Relaxed structures from a DFT study of a free-standing (111) film of 5 cation layers cut from monoclinic (P21/c) ZrO2; with 1 × (O replaced by 2 Cl) on each face per 49 Å² cell

They can include metastable forms, forms that only their symmetry keeps from distorting, and reference structures, such as a clean host or a free molecule. Many lattices were held, and may come from another functional. Learned potentials proposed many of the starting structures, and made any amorphous part.

A film (4 Cl, 38 O and 20 Zr atoms), relaxed in r2SCAN+rVV10:
62
Lattice="7.3283 0 0 -3.1496 6.743 0 0 0 30" pbc="T T F"
Cl 3.891 4.351 6.998
Cl -0.502 1.749 7.872
O -1.25 6.19 8.306
O 1.548 5.533 8.515
O 3.458 2.01 8.851
Zr 1.718 1.12 9.245
Zr 4.979 0.63 9.281
Zr 3.176 4.244 9.292
Zr -0.248 4.823 9.41
O 1.277 3.281 9.777
O 5.218 4.122 9.909
O 3.243 6.13 10.293
O 0.108 6.664 10.385
O 5.432 1.626 11.013
O 1.113 1.043 11.238
O 3.231 3.563 11.438
O -0.194 4.411 11.619
Zr 5.236 3.443 11.924
Zr 1.382 3.019 12.057
Zr 6.551 0.237 12.203
Zr -0.493 6.542 12.401
O -2.381 5.567 12.685
O 1.536 6.461 12.83
O -0.495 2.185 13.058
O 2.495 1.599 13.285
O 1.741 3.959 13.87
O 4.697 3.301 14.043
O -0.434 5.761 14.363
O 3.463 6.68 14.492
Zr -2.333 5.23 14.919
Zr 1.586 5.717 14.884
Zr 6.251 2.063 15.117
Zr 2.842 2.549 15.081
O 4.375 1.1 15.509
O 0.943 2.019 15.638
O 3.14 4.479 15.958
O -1.232 3.82 16.131
O -1.986 6.181 16.716
O 1.004 5.594 16.943
O 6.3 1.319 17.171
O 2.89 2.213 17.316
Zr 1.001 1.238 17.6
Zr 4.435 0.799 17.797
Zr -0.875 4.761 17.944
Zr 2.601 4.335 18.077
O 0.702 3.369 18.382
O 4.605 4.217 18.563
O -0.605 6.737 18.763
O 2.404 6.153 18.988
O 0.4 1.116 19.616
O 4.593 1.65 19.707
O 2.619 3.657 20.091
O -0.769 4.499 20.224
Zr 0.757 2.957 20.591
Zr 6.007 0.407 20.719
Zr 4.661 3.536 20.708
Zr -1.21 6.66 20.756
O 4.378 5.77 21.149
O -1.04 2.247 21.485
O 1.757 1.59 21.696
Cl 1.01 6.03 22.128
Cl 3.944 3.426 23.002

A film (4 Cl, 38 O and 20 Zr atoms), relaxed in r2SCAN+rVV10:
62
Lattice="7.3283 0 0 -3.1496 6.743 0 0 0 29.6" pbc="T T F"
Cl 3.944 4.323 6.976
Cl -0.454 1.686 7.837
O -1.197 6.159 8.269
O 1.593 5.495 8.484
O 3.512 1.972 8.81
Zr 1.771 1.087 9.211
Zr 5.025 0.591 9.255
Zr 3.22 4.196 9.267
Zr -0.203 4.791 9.379
O 1.315 3.24 9.742
O 5.255 4.117 9.893
O 3.239 6.057 10.307
O 0.15 6.639 10.357
O 5.528 1.614 10.955
O 1.147 0.999 11.203
O 3.284 3.428 11.394
O -0.14 4.39 11.582
Zr 5.28 3.415 11.907
Zr 1.414 2.982 12.026
Zr 6.59 0.223 12.175
Zr -0.469 6.504 12.367
O -2.363 5.527 12.649
O 1.547 6.52 12.816
O -0.458 2.187 13.034
O 2.416 1.521 13.333
O 1.862 3.979 13.781
O 4.718 3.27 14.014
O -0.39 5.61 14.291
O 3.503 6.689 14.428
Zr 1.611 5.714 14.832
Zr -2.323 5.231 14.887
Zr 6.292 2.049 15.094
Zr 2.858 2.555 15.057
O 4.373 1.087 15.487
O 0.932 2.194 15.687
O 3.147 4.525 15.928
O -1.373 3.767 16.186
O -1.837 6.291 16.581
O 0.989 5.548 16.881
O 6.382 1.096 17.041
O 2.902 2.281 17.282
Zr 4.445 0.84 17.719
Zr 0.993 1.301 17.661
Zr -0.881 4.849 17.848
Zr 2.518 4.365 18.001
O 0.62 3.397 18.376
O 4.509 4.502 18.533
O 2.539 0.101 18.695
O 2.234 6.125 19.04
O 5.042 1.954 19.261
O 0.519 1.207 19.805
O 2.596 3.409 20.033
O -0.775 4.674 20.096
Zr 4.577 3.693 20.468
Zr 5.779 0.494 20.724
Zr 0.583 3.176 20.662
Zr -1.145 6.674 20.724
O 4.293 5.67 21.148
O 3.862 0.495 21.188
O 6.04 2.495 21.447
Cl 1.18 4.693 22.519
Cl 1.369 1.476 22.624

A film (4 Cl, 38 O and 20 Zr atoms), relaxed in r2SCAN+rVV10:
62
Lattice="7.3283 0 0 -3.1496 6.743 0 0 0 29.7" pbc="T T F"
Cl 0.046 3.083 7.008
Cl -0.99 6.207 7.066
O 1.816 5.329 8.239
O -0.28 0.639 8.489
O 3.54 2.102 8.506
Zr 1.594 1.157 8.898
Zr 5.147 0.548 8.979
Zr -0.053 4.612 8.996
Zr 3.264 4.095 9.208
O 5.28 4.284 9.547
O 1.319 3.144 9.631
O -0.034 6.575 9.84
O 2.829 5.817 10.417
O 5.575 1.642 10.669
O 1.116 0.95 10.949
O 3.356 3.297 11.144
O -0.113 4.394 11.293
Zr 5.341 3.413 11.675
Zr 1.408 2.938 11.823
Zr 6.553 0.199 11.953
Zr -0.479 6.486 11.993
O -2.377 5.504 12.375
O 1.463 6.667 12.622
O -0.461 2.237 12.792
O 2.361 1.492 13.076
O 1.891 4.012 13.49
O 4.703 3.256 13.739
O -0.418 5.596 13.981
O 3.474 6.69 14.178
Zr -2.337 5.224 14.607
Zr 1.552 5.731 14.57
Zr 6.238 2.065 14.836
Zr 2.843 2.547 14.783
O 4.346 1.091 15.236
O 0.912 2.157 15.374
O 3.131 4.505 15.656
O -1.336 3.8 15.881
O -1.904 6.25 16.337
O 0.976 5.59 16.633
O 6.299 1.26 16.852
O 2.881 2.246 17.019
Zr 0.987 1.267 17.299
Zr 4.407 0.807 17.492
Zr -0.895 4.79 17.64
Zr 2.569 4.36 17.761
O 0.66 3.384 18.083
O 4.565 4.338 18.273
O 2.52 0.03 18.462
O 2.322 6.16 18.712
O 0.366 1.132 19.308
O 4.605 1.712 19.365
O 2.591 3.658 19.775
O -0.796 4.53 19.923
Zr 0.721 2.98 20.283
Zr 5.97 0.436 20.418
Zr 4.627 3.573 20.402
Zr -1.253 6.684 20.452
O 4.335 5.799 20.859
O 6.255 2.276 21.185
O 1.716 1.613 21.393
Cl 0.969 6.086 21.831
Cl 3.901 3.446 22.692
